Relaxed crystal structures

Ti5Al2C2N (R-3m), relaxed in r2SCAN:
{"group": "R-3m", "cell": {"a": 3.043, "c": 48.107}, "sites": [["Ti", "3a", 0, 0, 0], ["Ti", "6c", 0, 0, 0.1901], ["Ti", "6c", 0, 0, 0.2838], ["Al", "6c", 0, 0, 0.0968], ["C", "6c", 0, 0, 0.3602], ["N", "3b", 0, 0, 0.5]]}

CrTiN2 (R-3m), relaxed in r2SCAN+U:
{"group": "R-3m", "cell": {"a": 2.999, "c": 14.325}, "sites": [["Cr", "3a", 0, 0, 0], ["Ti", "3b", 0, 0, 0.5], ["N", "6c", 0, 0, 0.252]]}

Li2Ti3NbN6 (C2/m), relaxed in r2SCAN:
{"group": "C2/m", "cell": {"a": 5.18, "b": 8.96, "c": 5.208, "beta": 109.22}, "sites": [["Li", "4g", 0, 0.1648, 0], ["Ti", "2c", 0, 0, 0.5], ["Ti", "4h", 0, 0.329, 0.5], ["Nb", "2b", 0, 0.5, 0], ["N", "4i", 0.2674, 0, 0.2634], ["N", "8j", 0.2506, 0.161, 0.734]]}

Ti8Tl4CN3 (P-3m1), relaxed in r2SCAN:
{"group": "P-3m1", "cell": {"a": 3.149, "c": 27.681}, "sites": [["Ti", "2d", "1/3", "2/3", 0.0397], ["Ti", "2d", "1/3", "2/3", 0.2139], ["Ti", "2d", "1/3", "2/3", 0.5377], ["Ti", "2d", "1/3", "2/3", 0.7106], ["Tl", "2d", "1/3", "2/3", 0.3759], ["Tl", "2d", "1/3", "2/3", 0.873], ["C", "1a", 0, 0, 0], ["N", "1b", 0, 0, 0.5], ["N", "2c", 0, 0, 0.2516]]}
